Relaxed structures: Fm-3m SrO(100) on F-43m InSb(110)

9 cells of SrO(100) on 4 of InSb(110), with [01-2] along [1-1-1]; the film is strained by +3.5% and −2.4% in the plane and −0.2% along its normal. The learned potential PET-MAD placed the film on the substrate, for up to three pairs of terminations. DFT then relaxed up to 6 Å on each side of the interface, with the rest of the substrate held and the rest of the film rigid, and the same atoms of each slab alone.

The interface (40 In, 63 O, 40 Sb and 63 Sr atoms), relaxed in r2SCAN+rVV10:
206
Lattice="9.2313 6.5275 0 -9.2313 6.5275 0 0 0 53.76" pbc="T T F"
Sb -4.616 5.098 7.187
Sb 0 5.098 7.187
Sb 4.616 5.098 7.187
Sb 0 11.625 7.187
In -2.311 3.734 8.004
In 2.305 3.734 8.004
In -2.311 10.262 8.004
In 2.305 10.262 8.004
In -4.609 6.472 9.688
In 0.006 6.472 9.688
In 4.622 6.472 9.688
In 0.006 13 9.688
Sb -6.917 8.11 9.782
Sb -2.302 8.11 9.782
Sb 2.314 8.11 9.782
Sb 6.93 8.11 9.782
In -2.308 3.264 12.056
In 2.308 3.264 12.056
Sb -4.616 4.896 12.056
Sb 0 4.896 12.056
Sb 4.616 4.896 12.056
In -2.308 9.791 12.056
In 2.308 9.791 12.056
Sb 0 11.423 12.056
In 0 0 14.364
Sb -2.308 1.632 14.364
Sb 2.308 1.632 14.364
In -4.616 6.527 14.364
In 0 6.528 14.364
In 4.616 6.527 14.364
Sb -2.308 8.159 14.364
Sb 2.308 8.159 14.364
In -2.308 3.264 16.672
In 2.308 3.264 16.672
Sb -4.616 4.896 16.672
Sb 0 4.896 16.672
Sb 4.616 4.896 16.672
In -2.308 9.791 16.672
In 2.308 9.791 16.672
Sb 0 11.423 16.672
In 0 0 18.98
Sb -2.308 1.632 18.98
Sb 2.308 1.632 18.98
In -4.616 6.527 18.98
In 0 6.528 18.98
In 4.616 6.527 18.98
Sb -2.308 8.159 18.98
Sb 2.308 8.159 18.98
In -2.308 3.264 21.287
In 2.308 3.264 21.287
Sb -4.616 4.896 21.287
Sb 0 4.896 21.287
Sb 4.616 4.896 21.287
In -2.308 9.791 21.287
In 2.308 9.791 21.287
Sb 0 11.423 21.287
In 0 0 23.595
Sb -2.308 1.632 23.595
Sb 2.308 1.632 23.595
In -4.616 6.527 23.595
In 0 6.528 23.595
In 4.616 6.527 23.595
Sb -2.308 8.159 23.595
Sb 2.308 8.159 23.595
In -2.225 3.407 25.835
Sb 4.613 4.724 25.804
In 2.423 9.846 25.834
Sb -0.023 11.276 25.807
In 2.201 3.239 25.91
Sb -4.563 5.017 26.027
In -2.308 9.579 25.982
Sb 0.044 5.092 26.12
In 4.542 6.951 27.431
In -0.081 0.37 27.538
Sb -2.388 1.81 28.162
Sb 2.173 1.801 28.332
Sb 2.444 8.562 28.325
In -4.695 6.599 28.463
In 0.08 6.928 28.509
Sb -2.424 8.48 28.526
O -4.771 5.88 30.521
O 0.256 6.473 30.654
Sr -4.285 3.18 31.031
Sr 0.835 3.897 31.081
Sr -7.427 5.494 31.134
Sr 5.972 4.739 31.166
Sr -2.255 6.156 31.165
Sr 2.927 6.87 31.214
Sr -0.223 9.2 31.198
Sr -1.229 1.113 31.261
O 3.39 4.397 31.346
Sr -5.337 8.493 31.254
O -0.697 11.643 31.313
O 1.309 1.441 31.439
O -1.748 3.689 31.362
O 5.389 7.243 31.357
O 2.312 9.522 31.41
O -2.8 8.686 31.468
O -4.311 3.345 33.724
O 0.82 4.073 33.732
O -7.325 5.489 33.745
O -2.257 6.183 33.731
O -0.197 9.052 33.75
O -1.246 1.102 33.795
Sr 1.334 1.483 33.806
Sr -1.75 3.648 33.76
Sr 3.381 4.391 33.781
O 5.963 4.758 33.764
Sr -4.817 5.824 33.822
Sr 0.304 6.546 33.803
O 2.817 6.901 33.752
Sr 5.437 7.284 33.78
O -5.33 8.326 33.773
Sr -2.76 8.743 33.811
Sr 2.374 9.468 33.768
Sr -0.712 11.642 33.778
Sr -1.23 1.117 36.34
O 1.334 1.48 36.34
Sr -4.307 3.293 36.34
O -1.743 3.656 36.34
Sr 0.821 4.019 36.34
O 3.386 4.381 36.34
Sr 5.95 4.744 36.34
Sr -7.384 5.469 36.34
O -4.82 5.832 36.34
Sr -2.256 6.194 36.34
O 0.309 6.557 36.34
Sr 2.873 6.92 36.34
O 5.437 7.282 36.34
Sr -5.333 8.37 36.34
O -2.768 8.733 36.34
Sr -0.204 9.096 36.34
O 2.36 9.458 36.34
O -0.717 11.634 36.34
O -1.23 1.117 38.91
Sr 1.334 1.48 38.91
O -4.307 3.293 38.91
Sr -1.743 3.656 38.91
O 0.821 4.019 38.91
Sr 3.386 4.381 38.91
O 5.95 4.744 38.91
O -7.384 5.469 38.91
Sr -4.82 5.832 38.91
O -2.256 6.194 38.91
Sr 0.309 6.557 38.91
O 2.873 6.92 38.91
Sr 5.437 7.282 38.91
O -5.333 8.37 38.91
Sr -2.768 8.733 38.91
O -0.204 9.096 38.91
Sr 2.36 9.458 38.91
Sr -0.717 11.634 38.91
Sr -1.23 1.117 41.48
O 1.334 1.48 41.48
Sr -4.307 3.293 41.48
O -1.743 3.656 41.48
Sr 0.821 4.019 41.48
O 3.386 4.381 41.48
Sr 5.95 4.744 41.48
Sr -7.384 5.469 41.48
O -4.82 5.832 41.48
Sr -2.256 6.194 41.48
O 0.309 6.557 41.48
Sr 2.873 6.92 41.48
O 5.437 7.282 41.48
Sr -5.333 8.37 41.48
O -2.768 8.733 41.48
Sr -0.204 9.096 41.48
O 2.36 9.458 41.48
O -0.717 11.634 41.48
O -1.232 1.116 44.052
Sr 1.336 1.482 44.051
O -4.309 3.291 44.052
Sr -1.741 3.658 44.051
O 0.82 4.017 44.052
Sr 3.387 4.383 44.051
O 5.948 4.742 44.052
O -7.386 5.467 44.052
Sr -4.819 5.834 44.051
O -2.257 6.193 44.052
Sr 0.31 6.559 44.051
O 2.871 6.918 44.052
Sr 5.439 7.284 44.051
O -5.334 8.368 44.052
Sr -2.767 8.735 44.051
O -0.206 9.094 44.052
Sr 2.361 9.46 44.051
Sr -0.716 11.636 44.051
O 1.334 1.47 46.521
O -1.743 3.646 46.521
O 3.385 4.371 46.521
O -4.821 5.822 46.521
O 0.308 6.547 46.521
O 5.436 7.272 46.521
O -2.769 8.723 46.521
O 2.359 9.448 46.521
O -0.718 11.624 46.521
Sr -1.231 1.115 46.588
Sr -4.308 3.291 46.588
Sr 0.82 4.017 46.588
Sr 5.949 4.742 46.588
Sr -7.385 5.467 46.588
Sr -2.257 6.192 46.588
Sr 2.872 6.918 46.588
Sr -5.334 8.368 46.588
Sr -0.205 9.094 46.588

The strained slab of Fm-3m SrO(100) alone (63 O and 63 Sr atoms), relaxed in r2SCAN+rVV10:
126
Lattice="9.2313 6.5275 0 -9.2313 6.5275 0 0 0 28.8" pbc="T T F"
Sr -1.223 1.117 6.737
Sr -4.3 3.293 6.737
Sr 0.829 4.018 6.737
Sr 5.957 4.744 6.737
Sr -7.377 5.469 6.737
Sr -2.248 6.194 6.737
Sr 2.88 6.919 6.737
Sr -5.325 8.37 6.737
Sr -0.197 9.095 6.737
O 1.342 1.477 6.793
O -1.735 3.653 6.793
O 3.393 4.378 6.793
O -4.812 5.829 6.793
O 0.316 6.554 6.793
O 5.445 7.279 6.793
O -2.761 8.73 6.793
O 2.368 9.455 6.793
O -0.709 11.631 6.793
O -1.222 1.117 9.244
O -4.299 3.293 9.244
O 0.829 4.018 9.244
O 5.958 4.743 9.244
O -7.377 5.469 9.244
O -2.248 6.194 9.244
O 2.881 6.919 9.244
O -5.325 8.37 9.244
O -0.197 9.095 9.244
Sr 1.342 1.481 9.27
Sr -1.735 3.656 9.27
Sr 3.393 4.382 9.27
Sr -4.812 5.832 9.27
Sr 0.316 6.558 9.27
Sr 5.445 7.283 9.27
Sr -2.761 8.733 9.27
Sr 2.368 9.459 9.27
Sr -0.709 11.635 9.27
Sr -1.222 1.119 11.83
O 1.342 1.481 11.83
Sr -4.299 3.294 11.83
O -1.735 3.657 11.83
Sr 0.83 4.02 11.83
O 3.394 4.383 11.83
Sr 5.958 4.745 11.83
Sr -7.376 5.47 11.83
O -4.812 5.833 11.83
Sr -2.247 6.196 11.83
O 0.317 6.558 11.83
Sr 2.881 6.921 11.83
O 5.445 7.284 11.83
Sr -5.325 8.371 11.83
O -2.76 8.734 11.83
Sr -0.196 9.097 11.83
O 2.368 9.459 11.83
O -0.709 11.635 11.83
O -1.222 1.119 14.4
Sr 1.342 1.481 14.4
O -4.299 3.294 14.4
Sr -1.735 3.657 14.4
O 0.83 4.02 14.4
Sr 3.394 4.383 14.4
O 5.958 4.745 14.4
O -7.376 5.47 14.4
Sr -4.812 5.833 14.4
O -2.247 6.196 14.4
Sr 0.317 6.558 14.4
O 2.881 6.921 14.4
Sr 5.445 7.284 14.4
O -5.325 8.371 14.4
Sr -2.76 8.734 14.4
O -0.196 9.097 14.4
Sr 2.368 9.459 14.4
Sr -0.709 11.635 14.4
Sr -1.222 1.119 16.97
O 1.342 1.481 16.97
Sr -4.299 3.294 16.97
O -1.735 3.657 16.97
Sr 0.83 4.02 16.97
O 3.394 4.383 16.97
Sr 5.958 4.745 16.97
Sr -7.376 5.47 16.97
O -4.812 5.833 16.97
Sr -2.247 6.196 16.97
O 0.317 6.558 16.97
Sr 2.881 6.921 16.97
O 5.445 7.284 16.97
Sr -5.325 8.371 16.97
O -2.76 8.734 16.97
Sr -0.196 9.097 16.97
O 2.368 9.459 16.97
O -0.709 11.635 16.97
O -1.223 1.117 19.542
Sr 1.344 1.483 19.541
O -4.301 3.293 19.542
Sr -1.733 3.659 19.541
O 0.828 4.018 19.542
Sr 3.395 4.384 19.541
O 5.956 4.743 19.542
O -7.378 5.468 19.542
Sr -4.81 5.835 19.541
O -2.249 6.194 19.542
Sr 0.318 6.56 19.541
O 2.879 6.919 19.542
Sr 5.447 7.285 19.541
O -5.326 8.37 19.542
Sr -2.759 8.736 19.541
O -0.198 9.095 19.542
Sr 2.37 9.461 19.541
Sr -0.707 11.637 19.541
O 1.342 1.472 22.011
O -1.735 3.647 22.011
O 3.393 4.373 22.011
O -4.812 5.823 22.011
O 0.316 6.548 22.011
O 5.445 7.274 22.011
O -2.761 8.724 22.011
O 2.368 9.45 22.011
O -0.71 11.625 22.011
Sr -1.223 1.117 22.078
Sr -4.3 3.292 22.078
Sr 0.828 4.018 22.078
Sr 5.957 4.743 22.078
Sr -7.377 5.468 22.078
Sr -2.249 6.194 22.078
Sr 2.88 6.919 22.078
Sr -5.326 8.37 22.078
Sr -0.197 9.095 22.078
